Relaxed crystal structures

Sr15Cu8SnO24 (P1), relaxed in r2SCAN+U:
{"group": "P1", "cell": {"a": 8.789, "b": 8.849, "c": 10.519, "alpha": 111.42, "beta": 111.06, "gamma": 91.97}, "sites": [["Sn", "1a", 0.359, 0.6752, -0.0088], ["Sr", "1a", 0.5995, 0.894, 0.374], ["Sr", "1a", 0.1515, 0.8505, 0.2493], ["Sr", "1a", 0.3978, 0.1083, 0.1255], ["Sr", "1a", 0.855, 0.1497, 0.25], ["Sr", "1a", 0.1001, 0.3947, 0.6267], ["Sr", "1a", 0.647, 0.352, 0.4999], ["Sr", "1a", 0.8997, 0.6026, 0.3766], ["Sr", "1a", 0.3526, 0.6468, 0.5021], ["Sr", "1a", 0.6062, 0.9019, 0.875], ["Sr", "1a", 0.1451, 0.8574, 0.7493], ["Sr", "1a", 0.3959, 0.1003, 0.6225], ["Sr", "1a", 0.8489, 0.1457, 0.7491], ["Sr", "1a", 0.1056, 0.4007, 0.1234], ["Sr", "1a", 0.6431, 0.3565, 0.0006], ["Sr", "1a", 0.9013, 0.601, 0.8743], ["Cu", "1a", 0.001, 0.003, 0.0013], ["Cu", "1a", 0.2497, 0.2491, 0.3744], ["Cu", "1a", 0.5023, 0.5046, 0.2544], ["Cu", "1a", 0.7491, 0.7496, 0.6255], ["Cu", "1a", -0.0026, -0.0018, 0.4974], ["Cu", "1a", 0.2464, 0.2499, 0.8713], ["Cu", "1a", 0.5018, 0.4991, 0.7528], ["Cu", "1a", 0.7517, 0.7473, 0.1237], ["O", "1a", 0.3754, 0.3747, 0.313], ["O", "1a", 0.1233, 0.1221, 0.4347], ["O", "1a", 0.1633, 0.8442, -0.0014], ["O", "1a", 0.405, 0.0952, 0.3734], ["O", "1a", 0.3522, 0.6606, 0.2709], ["O", "1a", 0.5812, 0.892, 0.1114], ["O", "1a", 0.8739, 0.8752, 0.563], ["O", "1a", 0.6237, 0.6253, 0.6899], ["O", "1a", 0.655, 0.3452, 0.2493], ["O", "1a", 0.9053, 0.5961, 0.6256], ["O", "1a", 0.8401, 0.1506, 0.4933], ["O", "1a", 0.0961, 0.4048, 0.3774], ["O", "1a", 0.37, 0.367, 0.8021], ["O", "1a", 0.1258, 0.1255, 0.9394], ["O", "1a", 0.155, 0.8451, 0.5011], ["O", "1a", 0.4052, 0.0971, 0.8754], ["O", "1a", 0.3494, 0.663, 0.769], ["O", "1a", 0.5945, 0.9042, 0.6272], ["O", "1a", 0.8768, 0.8757, 0.0625], ["O", "1a", 0.6352, 0.6301, 0.197], ["O", "1a", 0.6551, 0.3451, 0.7494], ["O", "1a", 0.908, 0.5955, 0.124], ["O", "1a", 0.8436, 0.1589, 0.0021], ["O", "1a", 0.0792, 0.3886, 0.8605]]}

Sr15Cu8PdO24 (C2), relaxed in r2SCAN+U:
{"group": "C2", "cell": {"a": 12.165, "b": 12.701, "c": 10.433, "beta": 121.55}, "sites": [["Sr", "2a", 0, 0, 0], ["Sr", "2a", 0, 0.2938, 0], ["Sr", "2b", 0, 0.0013, 0.5], ["Sr", "4c", 0.0001, 0.4987, 0.2532], ["Sr", "4c", 0.0021, 0.7947, 0.7524], ["Sr", "4c", 0.2448, 0.2936, 0.8666], ["Sr", "4c", 0.247, 0.4984, 0.6241], ["Sr", "4c", 0.248, 0.2954, 0.3767], ["Sr", "4c", 0.2492, 0.4984, 0.1234], ["Cu", "2a", 0, 0.6462, 0], ["Cu", "2b", 0, 0.6499, 0.5], ["Cu", "4c", 0.0017, 0.1464, 0.2564], ["Cu", "4c", 0.2451, 0.1465, 0.6209], ["Cu", "4c", 0.2495, 0.1474, 0.1252], ["Pd", "2b", 0, 0.3113, 0.5], ["O", "2a", 0, 0.4901, 0], ["O", "2a", 0, 0.8016, 0], ["O", "2b", 0, 0.491, 0.5], ["O", "2b", 0, 0.8043, 0.5], ["O", "4c", 0.001, 0.3016, 0.2636], ["O", "4c", 0.0026, 0.9908, 0.251], ["O", "4c", 0.124, 0.1493, 0.189], ["O", "4c", 0.1244, 0.6491, 0.4378], ["O", "4c", 0.1247, 0.6465, 0.9368], ["O", "4c", 0.1285, 0.1412, 0.6924], ["O", "4c", 0.2368, 0.3012, 0.6169], ["O", "4c", 0.2483, 0.3018, 0.1224], ["O", "4c", 0.2486, 0.4918, 0.3763], ["O", "4c", 0.2496, 0.9924, 0.1261]]}

Sr15Cu8PdO24 (C2), relaxed in HSE06:
{"group": "C2", "cell": {"a": 12.135, "b": 12.718, "c": 10.422, "beta": 121.39}, "sites": [["Sr", "2a", 0, 0, 0], ["Sr", "2a", 0, 0.295, 0], ["Sr", "2b", 0, 0.0008, 0.5], ["Sr", "4c", 0.0002, 0.4988, 0.2533], ["Sr", "4c", 0.0027, 0.7959, 0.7529], ["Sr", "4c", 0.2446, 0.2946, 0.8662], ["Sr", "4c", 0.2473, 0.2966, 0.377], ["Sr", "4c", 0.2474, 0.4985, 0.6242], ["Sr", "4c", 0.249, 0.4983, 0.123], ["Cu", "2a", 0, 0.6467, 0], ["Cu", "2b", 0, 0.6509, 0.5], ["Cu", "4c", 0.0012, 0.1468, 0.2564], ["Cu", "4c", 0.245, 0.147, 0.621], ["Cu", "4c", 0.2494, 0.148, 0.1253], ["Pd", "2b", 0, 0.3133, 0.5], ["O", "2a", 0, 0.4909, 0], ["O", "2a", 0, 0.8017, 0], ["O", "2b", 0, 0.4914, 0.5], ["O", "2b", 0, 0.8042, 0.5], ["O", "4c", 0.0007, 0.3021, 0.2657], ["O", "4c", 0.003, 0.9913, 0.2511], ["O", "4c", 0.1235, 0.1505, 0.1888], ["O", "4c", 0.1243, 0.647, 0.9361], ["O", "4c", 0.1245, 0.65, 0.4378], ["O", "4c", 0.1299, 0.1405, 0.6943], ["O", "4c", 0.2347, 0.3016, 0.6159], ["O", "4c", 0.248, 0.3019, 0.1221], ["O", "4c", 0.2484, 0.4926, 0.3767], ["O", "4c", 0.2494, 0.9936, 0.1263]]}

Sr15Cu8CoO24 (C2), relaxed in r2SCAN+U:
{"group": "C2", "cell": {"a": 12.177, "b": 12.695, "c": 10.439, "beta": 121.96}, "sites": [["Sr", "2a", 0, 0, 0], ["Sr", "2a", 0, 0.2947, 0], ["Sr", "2b", 0, 0.9972, 0.5], ["Sr", "4c", 0.0003, 0.4981, 0.2538], ["Sr", "4c", 0.0019, 0.7946, 0.7533], ["Sr", "4c", 0.2427, 0.2952, 0.8655], ["Sr", "4c", 0.2432, 0.4975, 0.6218], ["Sr", "4c", 0.2484, 0.2955, 0.3758], ["Sr", "4c", 0.249, 0.0002, 0.8736], ["Cu", "2a", 0, 0.6468, 0], ["Cu", "2b", 0, 0.6496, 0.5], ["Cu", "4c", 0.0061, 0.147, 0.2578], ["Cu", "4c", 0.242, 0.1479, 0.6166], ["Cu", "4c", 0.2497, 0.1476, 0.1244], ["Co", "2b", 0, 0.2741, 0.5], ["O", "2a", 0, 0.4905, 0], ["O", "2a", 0, 0.8031, 0], ["O", "2b", 0, 0.4962, 0.5], ["O", "2b", 0, 0.8024, 0.5], ["O", "4c", 0.0011, 0.9919, 0.2511], ["O", "4c", 0.0021, 0.3009, 0.258], ["O", "4c", 0.1082, 0.1525, 0.6656], ["O", "4c", 0.1264, 0.1476, 0.1884], ["O", "4c", 0.1255, 0.6498, 0.4351], ["O", "4c", 0.1278, 0.6475, 0.9425], ["O", "4c", 0.2292, 0.3013, 0.6107], ["O", "4c", 0.2494, 0.3034, 0.1235], ["O", "4c", 0.2492, 0.9934, 0.6258], ["O", "4c", 0.25, 0.4919, 0.8753]]}

Sr15Cu8ScO24 (C2), relaxed in r2SCAN+U:
{"group": "C2", "cell": {"a": 12.124, "b": 12.806, "c": 10.385, "beta": 121.71}, "sites": [["Sr", "2a", 0, 0, 0], ["Sr", "2a", 0, 0.2936, 0], ["Sr", "2b", 0, 0.0016, 0.5], ["Sr", "4c", 0.0003, 0.4962, 0.7447], ["Sr", "4c", 0.0008, 0.7942, 0.7486], ["Sr", "4c", 0.2427, 0.4961, 0.6216], ["Sr", "4c", 0.2474, 0.7948, 0.6234], ["Sr", "4c", 0.2478, 0.2941, 0.8705], ["Sr", "4c", 0.2489, 0.9996, 0.8733], ["Cu", "2a", 0, 0.6453, 0], ["Cu", "2b", 0, 0.6568, 0.5], ["Cu", "4c", 0.0058, 0.1463, 0.2583], ["Cu", "4c", 0.2462, 0.1453, 0.6184], ["Cu", "4c", 0.2499, 0.6468, 0.8753], ["Sc", "2b", 0, 0.288, 0.5], ["O", "2a", 0, 0.4895, 0], ["O", "2a", 0, 0.8011, 0], ["O", "2b", 0, 0.4404, 0.5], ["O", "2b", 0, 0.8179, 0.5], ["O", "4c", 0.001, 0.9924, 0.2498], ["O", "4c", 0.0044, 0.2989, 0.2694], ["O", "4c", 0.1122, 0.1547, 0.6686], ["O", "4c", 0.122, 0.6438, 0.4367], ["O", "4c", 0.1255, 0.1482, 0.1877], ["O", "4c", 0.1268, 0.646, 0.9406], ["O", "4c", 0.2334, 0.2989, 0.612], ["O", "4c", 0.2481, 0.3021, 0.1204], ["O", "4c", 0.2488, 0.4918, 0.3721], ["O", "4c", 0.2497, 0.4915, 0.8742]]}

Sr15Cu8CdO24 (C2), relaxed in r2SCAN+U:
{"group": "C2", "cell": {"a": 12.223, "b": 12.66, "c": 10.463, "beta": 121.73}, "sites": [["Sr", "2a", 0, 0, 0], ["Sr", "2a", 0, 0.2945, 0], ["Sr", "2b", 0, 0, 0.5], ["Sr", "4c", 0.0001, 0.4982, 0.748], ["Sr", "4c", 0.0012, 0.7944, 0.7515], ["Sr", "4c", 0.2464, 0.295, 0.8695], ["Sr", "4c", 0.2473, 0.4978, 0.6238], ["Sr", "4c", 0.2494, 0.0001, 0.8742], ["Sr", "4c", 0.2496, 0.2947, 0.3759], ["Cu", "2a", 0, 0.6469, 0], ["Cu", "2b", 0, 0.6464, 0.5], ["Cu", "4c", 0.0027, 0.1474, 0.2549], ["Cu", "4c", 0.2472, 0.1473, 0.6213], ["Cu", "4c", 0.2496, 0.1475, 0.1246], ["Cd", "2b", 0, 0.2938, 0.5], ["O", "2a", 0, 0.4914, 0], ["O", "2a", 0, 0.8022, 0], ["O", "2b", 0, 0.4871, 0.5], ["O", "2b", 0, 0.8015, 0.5], ["O", "4c", 0.0002, 0.9921, 0.2507], ["O", "4c", 0.0016, 0.3019, 0.2559], ["O", "4c", 0.1195, 0.1497, 0.679], ["O", "4c", 0.1241, 0.6467, 0.4371], ["O", "4c", 0.1252, 0.1476, 0.1884], ["O", "4c", 0.1263, 0.6472, 0.9395], ["O", "4c", 0.2456, 0.3016, 0.6212], ["O", "4c", 0.249, 0.3027, 0.1234], ["O", "4c", 0.2498, 0.9924, 0.1248], ["O", "4c", 0.2496, 0.9925, 0.6252]]}

Sr15Cu8CdO24 (C2), relaxed in HSE06:
{"group": "C2", "cell": {"a": 12.199, "b": 12.671, "c": 10.453, "beta": 121.59}, "sites": [["Sr", "2a", 0, 0, 0], ["Sr", "2a", 0, 0.2956, 0], ["Sr", "2b", 0, 0.0002, 0.5], ["Sr", "4c", 0.0001, 0.4982, 0.748], ["Sr", "4c", 0.0015, 0.7956, 0.7517], ["Sr", "4c", 0.2464, 0.2961, 0.8694], ["Sr", "4c", 0.2474, 0.4977, 0.6239], ["Sr", "4c", 0.2495, 0.2959, 0.376], ["Sr", "4c", 0.2497, 0.9999, 0.8744], ["Cu", "2a", 0, 0.6474, 0], ["Cu", "2b", 0, 0.6473, 0.5], ["Cu", "4c", 0.0025, 0.148, 0.2548], ["Cu", "4c", 0.2474, 0.1479, 0.6215], ["Cu", "4c", 0.2496, 0.148, 0.1246], ["Cd", "2b", 0, 0.2952, 0.5], ["O", "2a", 0, 0.4923, 0], ["O", "2a", 0, 0.8024, 0], ["O", "2b", 0, 0.488, 0.5], ["O", "2b", 0, 0.8017, 0.5], ["O", "4c", 0, 0.9931, 0.7494], ["O", "4c", 0.0015, 0.3023, 0.256], ["O", "4c", 0.1197, 0.1502, 0.6792], ["O", "4c", 0.1239, 0.6472, 0.4371], ["O", "4c", 0.1251, 0.1483, 0.1883], ["O", "4c", 0.1265, 0.6477, 0.9396], ["O", "4c", 0.246, 0.3019, 0.6215], ["O", "4c", 0.2489, 0.3028, 0.1234], ["O", "4c", 0.2499, 0.9933, 0.1251], ["O", "4c", 0.2497, 0.9934, 0.6252]]}

NaSr15Cu8O24 (C2), relaxed in r2SCAN+U:
{"group": "C2", "cell": {"a": 12.223, "b": 12.63, "c": 10.484, "beta": 121.43}, "sites": [["Na", "2a", 0, 0, 0], ["Sr", "2a", 0, 0.7141, 0], ["Sr", "2b", 0, 0.0052, 0.5], ["Sr", "2b", 0, 0.7112, 0.5], ["Sr", "4c", 0.0015, 0.2088, 0.249], ["Sr", "4c", 0.0026, 0.5067, 0.2535], ["Sr", "4c", 0.2458, 0.0054, 0.3687], ["Sr", "4c", 0.2466, 0.0066, 0.875], ["Sr", "4c", 0.2483, 0.2084, 0.1253], ["Sr", "4c", 0.2491, 0.2111, 0.6242], ["Cu", "2a", 0, 0.3608, 0], ["Cu", "2b", 0, 0.3587, 0.5], ["Cu", "4c", 0, 0.8595, 0.2478], ["Cu", "4c", 0.2498, 0.3587, 0.374], ["Cu", "4c", 0.2498, 0.8597, 0.1244], ["O", "2a", 0, 0.2118, 0], ["O", "2a", 0, 0.5117, 0], ["O", "2b", 0, 0.2032, 0.5], ["O", "2b", 0, 0.5141, 0.5], ["O", "4c", 0.0002, 0.7044, 0.2487], ["O", "4c", 0.0011, 0.0129, 0.2536], ["O", "4c", 0.1223, 0.3593, 0.9394], ["O", "4c", 0.1253, 0.3584, 0.4375], ["O", "4c", 0.1259, 0.8576, 0.6902], ["O", "4c", 0.1272, 0.8575, 0.188], ["O", "4c", 0.2438, 0.5114, 0.8717], ["O", "4c", 0.249, 0.206, 0.8769], ["O", "4c", 0.2498, 0.0138, 0.6266], ["O", "4c", 0.25, 0.2034, 0.3747]]}

Sr15AgCu8O24 (C2), relaxed in r2SCAN+U:
{"group": "C2", "cell": {"a": 12.222, "b": 12.64, "c": 10.481, "beta": 121.34}, "sites": [["Ag", "2a", 0, 0, 0], ["Sr", "2a", 0, 0.7143, 0], ["Sr", "2b", 0, 0.004, 0.5], ["Sr", "2b", 0, 0.7103, 0.5], ["Sr", "4c", 0.0016, 0.2077, 0.248], ["Sr", "4c", 0.0033, 0.506, 0.2538], ["Sr", "4c", 0.2462, 0.0047, 0.3687], ["Sr", "4c", 0.2464, 0.0058, 0.8755], ["Sr", "4c", 0.2476, 0.207, 0.1252], ["Sr", "4c", 0.248, 0.2096, 0.6231], ["Cu", "2a", 0, 0.3612, 0], ["Cu", "2b", 0, 0.3576, 0.5], ["Cu", "4c", 0.0003, 0.8582, 0.2479], ["Cu", "4c", 0.2494, 0.3585, 0.8751], ["Cu", "4c", 0.2497, 0.3577, 0.3739], ["O", "2a", 0, 0.2124, 0], ["O", "2a", 0, 0.5123, 0], ["O", "2b", 0, 0.202, 0.5], ["O", "2b", 0, 0.5131, 0.5], ["O", "4c", 0, 0.7034, 0.2485], ["O", "4c", 0.0019, 0.0119, 0.2551], ["O", "4c", 0.1221, 0.3587, 0.9398], ["O", "4c", 0.1248, 0.3573, 0.4367], ["O", "4c", 0.1261, 0.8566, 0.6907], ["O", "4c", 0.1307, 0.8552, 0.1926], ["O", "4c", 0.2412, 0.5103, 0.8694], ["O", "4c", 0.2495, 0.0126, 0.6266], ["O", "4c", 0.2487, 0.2049, 0.8773], ["O", "4c", 0.2499, 0.7025, 0.6254]]}

BaSr15Cu8O24 (C2), relaxed in r2SCAN+U:
{"group": "C2", "cell": {"a": 12.298, "b": 12.717, "c": 10.553, "beta": 121.47}, "sites": [["Ba", "2a", 0, 0, 0], ["Sr", "2a", 0, 0.7044, 0], ["Sr", "2b", 0, 0.703, 0.5], ["Sr", "2b", 0, 0.9981, 0.5], ["Sr", "4c", 0.0001, 0.2046, 0.2511], ["Sr", "4c", 0.0004, 0.4989, 0.2497], ["Sr", "4c", 0.2478, 0.4982, 0.6219], ["Sr", "4c", 0.2482, 0.7048, 0.8742], ["Sr", "4c", 0.2486, 0.2028, 0.6233], ["Sr", "4c", 0.2495, 0.4984, 0.1257], ["Cu", "2a", 0, 0.3537, 0], ["Cu", "2b", 0, 0.3513, 0.5], ["Cu", "4c", 0.0027, 0.8506, 0.255], ["Cu", "4c", 0.2464, 0.351, 0.871], ["Cu", "4c", 0.2496, 0.3506, 0.3746], ["O", "2a", 0, 0.202, 0], ["O", "2a", 0, 0.5081, 0], ["O", "2b", 0, 0.1967, 0.5], ["O", "2b", 0, 0.5059, 0.5], ["O", "4c", 0.0006, 0.6964, 0.2506], ["O", "4c", 0.0016, 0.0056, 0.2582], ["O", "4c", 0.1239, 0.3509, 0.4358], ["O", "4c", 0.1253, 0.3515, 0.9381], ["O", "4c", 0.1252, 0.85, 0.6872], ["O", "4c", 0.1313, 0.8492, 0.1967], ["O", "4c", 0.2423, 0.506, 0.8693], ["O", "4c", 0.2495, 0.1958, 0.3745], ["O", "4c", 0.2495, 0.196, 0.8753], ["O", "4c", 0.2494, 0.5053, 0.3735]]}
